Relaxed surfaces of Y7Ga16Sb (Cm)

Miller indices refer to the conventional cell with roughly a = 14.6 Å, b = 8.3 Å, c = 8.3 Å, beta = 90.3°. A slab's termination, or an adsorbate's site, needn't be the most stable one. Unless it was free, the lattice is the bulk crystal's, which may come from another functional.

A (111) slab (32 Ga, 2 Sb and 14 Y atoms), relaxed in r2SCAN with the first 24 atoms held:
48
Lattice="8.4133 0 0 -4.0906 11.0191 0 0 0 24.5709" pbc="T T F"
Ga 4.242 9.366 10.419
Ga 6.352 4.003 10.498
Ga 0.051 9.41 10.481
Ga 2.021 3.874 10.552
Y 6.233 0.732 10.826
Y 2.086 0.734 10.867
Y 0.033 6.243 10.872
Y 4.229 6.228 10.945
Ga 4.243 2.991 11.21
Ga 2.138 8.649 11.384
Ga -2.056 8.708 11.438
Ga -0.085 2.858 11.475
Ga -2.055 6.974 13.096
Ga 4.037 1.543 13.212
Ga 3.024 4.232 13.22
Ga 2.092 7.051 13.173
Y 6.242 3.901 13.602
Y 4.261 9.302 13.621
Y 0.009 9.457 13.707
Ga 1.791 0.689 13.95
Sb 6.556 0.808 13.922
Ga 0.926 3.149 13.862
Ga 4.243 6.322 14.128
Ga 0.001 6.331 14.152
Ga 6.352 1.116 7.72
Ga 2.056 1.257 7.838
Ga -0.105 6.526 7.765
Ga -0.852 8.907 7.857
Y 4.248 3.093 8.215
Y -0.056 3.219 8.297
Y 2.123 8.701 8.333
Ga 6.169 5.413 8.441
Sb 2.321 5.579 8.379
Ga 4.211 0.081 8.468
Ga -0.031 0.15 8.669
Ga -2.791 7.853 8.856
Ga -0.05 4.651 16.029
Ga -2.085 10.188 16.009
Ga 4.277 4.723 16.131
Y 4.247 1.456 16.224
Y 2.143 6.97 16.244
Ga 2.147 10.161 16.203
Y -0.039 1.47 16.293
Y -2.099 6.993 16.26
Ga 2.131 3.555 16.366
Ga 0.01 9.018 16.724
Ga 4.256 9.035 16.742
Ga 6.293 3.547 16.783

A (11-1) slab (32 Ga, 2 Sb and 14 Y atoms), relaxed in r2SCAN with the first 24 atoms held:
48
Lattice="8.4133 0 0 4.1654 10.9911 0 0 0 24.7195" pbc="T T F"
Ga 6.076 3.782 10.661
Sb 2.428 3.77 10.782
Ga 4.243 9.47 10.758
Ga 8.414 9.495 10.765
Y 2.105 0.692 11.123
Y 6.371 0.733 11.119
Y 8.447 6.234 11.118
Y 4.229 6.304 11.093
Ga 6.358 8.535 11.544
Ga 8.322 3.166 11.606
Ga 10.505 8.622 11.61
Ga 4.2 1.621 13.142
Ga 5.211 4.026 13.11
Ga 8.528 1.376 13.31
Ga 10.552 7.064 13.433
Ga 6.357 7.126 13.485
Y 4.261 9.369 13.78
Y 2.114 3.869 13.889
Y 8.423 9.474 13.922
Ga 6.306 0.843 14.273
Ga 7.31 3.535 14.269
Ga 4.242 6.204 14.274
Ga 8.465 6.272 14.309
Ga 2.224 0.807 14.408
Ga 4.302 6.383 7.833
Ga 8.329 6.38 7.852
Ga 2.116 1.182 7.999
Ga 6.318 1.301 8.101
Y 4.219 3.255 8.292
Ga 3.324 8.611 8.375
Ga 9.318 8.624 8.379
Y 8.424 3.253 8.547
Y 6.315 8.631 8.511
Ga 4.208 0.087 8.731
Ga 10.519 5.65 8.681
Ga 0.039 0.106 8.77
Ga 6.312 5.567 8.924
Ga 6.219 9.996 16.128
Y 8.516 1.581 16.439
Ga 8.491 4.704 16.385
Y 6.415 6.965 16.438
Y 10.446 6.969 16.439
Sb 10.713 10.103 16.426
Y 4.217 1.459 16.494
Ga 4.179 4.935 16.577
Ga 6.27 3.607 16.746
Ga 2.2 3.559 17.023
Ga 8.31 9.065 17.072

A (110) slab (32 Ga, 2 Sb and 14 Y atoms), relaxed in r2SCAN with the first 20 atoms held:
48
Lattice="8.2882 0 0 -0.0379 8.4133 0 0 0 29.9576" pbc="T T F"
Ga 6.258 6.421 12.381
Ga 1.998 2.101 12.501
Ga 6.339 2.09 12.507
Ga 2.088 6.369 12.494
Y 0.013 4.222 13.632
Y 4.089 4.208 13.635
Y 4.28 0.047 13.672
Y 8.284 0.004 13.697
Ga 2.216 2.103 14.89
Ga 2.117 6.322 14.892
Ga 6.127 2.365 14.968
Sb 6.182 6.014 15.067
Ga 6.296 0.119 16.085
Ga 2.033 4.218 16.091
Ga 2.088 8.409 16.073
Ga 7.92 3.238 16.65
Y 4.136 2.061 17.321
Y 0.013 6.336 17.34
Y 4.089 6.326 17.351
Ga 0.035 1.141 17.845
Ga 0.049 4.348 8.006
Ga 1.343 6.525 8.243
Ga 2.449 4.01 8.618
Ga 6.871 6.445 8.604
Ga 2.335 0.368 8.67
Ga 5.915 3.919 8.661
Y 4.088 6.354 10.003
Y 4.155 2.141 10.152
Y 0.027 2.255 10.153
Ga 0.122 7.769 10.273
Ga -0.012 5.274 10.745
Ga 6.124 0.108 10.969
Ga 2.237 4.195 11.213
Ga 2.37 0.065 11.258
Ga 5.987 4.199 11.256
Ga 6.16 4.319 18.241
Ga 2.178 4.215 18.541
Ga 6.083 8.211 18.505
Ga 2.167 8.316 18.579
Ga 6.262 2.07 19.489
Ga 2.185 2.062 19.959
Ga 6.288 6.237 20.008
Ga 2.089 6.244 20.058
Y 8.249 4.03 20.558
Y 4.311 4.061 20.594
Y 0.013 0.023 20.69
Y 4.247 0.05 20.721
Sb 6.312 2.043 22.167

A (20-1) slab (32 Ga, 2 Sb and 14 Y atoms), relaxed in r2SCAN with the first 23 atoms held:
48
Lattice="8.3343 0 0 -4.1671 11.022 0 0 0 24.8181" pbc="T T F"
Ga 2.132 2.206 10.34
Ga 6.203 2.206 10.34
Ga 0 7.856 10.346
Ga 4.167 7.922 10.368
Y 0 0 10.847
Y 2.139 5.516 10.805
Y 6.196 5.516 10.805
Ga 4.167 3.3 11.239
Ga -2.091 8.543 11.397
Ga 2.091 8.543 11.397
Sb 0 3.38 11.55
Ga 4.167 0.678 11.672
Ga -2.107 10.213 13.146
Ga 2.107 10.213 13.146
Ga 4.167 4.681 13.256
Y 2.134 2.354 13.588
Y 6.2 2.354 13.588
Y 0 7.928 13.599
Y 4.167 7.782 13.651
Ga -1.894 5.49 13.849
Ga 1.894 5.49 13.849
Ga 4.167 11.005 14.085
Ga 0 10.993 14.158
Ga 4.167 10.623 7.724
Ga 2.059 5.101 7.769
Ga 6.276 5.101 7.769
Y 0 2.95 8.212
Y 4.167 3.095 8.17
Y -2.148 8.535 8.235
Y 2.148 8.535 8.235
Ga 2.138 0.684 8.289
Ga 6.196 0.684 8.289
Ga 0 6.303 8.347
Ga 4.167 6.244 8.411
Ga 0 10.493 9.435
Ga 0 4.055 15.03
Ga -1.999 7.288 15.734
Ga 1.999 7.288 15.734
Ga 4.167 1.701 15.953
Ga 0 1.57 16.052
Y -2.075 10.334 16.213
Y 2.075 10.334 16.213
Y 4.167 4.852 16.29
Ga 2.041 2.849 16.769
Ga 6.293 2.849 16.769
Ga 0 5.786 16.759
Ga 0 8.325 16.962
Sb 4.167 8 17.151

A (201) slab (32 Ga, 2 Sb and 14 Y atoms), relaxed in r2SCAN with the first 24 atoms held:
48
Lattice="8.3343 0 0 -4.1671 11.0789 0 0 0 24.9808" pbc="T T F"
Ga 0 8.335 10.316
Ga -1.894 5.043 10.737
Ga 1.894 5.043 10.737
Ga 4.167 10.815 10.703
Ga 0 10.889 10.706
Y 2.139 2.019 11.091
Y 6.196 2.019 11.091
Y 4.167 7.601 11.091
Ga 4.167 4.556 11.613
Ga -2.107 9.983 11.607
Ga 2.107 9.983 11.607
Ga 0 6.439 11.863
Sb 0 3.025 13.118
Ga 4.167 2.727 13.236
Ga -2.091 8.457 13.483
Ga 2.091 8.457 13.483
Y 0 10.718 13.817
Y 2.134 5.176 13.881
Y 6.2 5.176 13.881
Y 4.167 10.788 13.955
Ga 4.167 7.513 14.227
Ga 0 7.499 14.295
Ga 2.132 1.972 14.434
Ga 6.203 1.972 14.434
Ga 0 7.879 7.629
Sb 4.167 7.742 7.689
Ga 2.084 2.435 8.028
Ga 6.25 2.435 8.028
Y 0 4.442 8.467
Y -2.044 10.005 8.506
Y 2.044 10.005 8.506
Ga 4.167 1.28 8.649
Y 4.167 4.513 8.587
Ga 0 1.259 8.704
Ga -1.923 6.867 8.912
Ga 1.923 6.867 8.912
Ga 4.167 3.414 15.936
Ga 2.022 0.09 16.132
Ga 6.312 0.09 16.132
Ga 0 5.982 16.271
Ga 4.167 6.037 16.391
Y 0 2.745 16.522
Y -2.157 8.178 16.459
Y 2.157 8.178 16.459
Ga 4.167 1.056 16.825
Ga 2.067 4.776 17.027
Ga 6.267 4.776 17.027
Ga 4.167 10.285 17.232
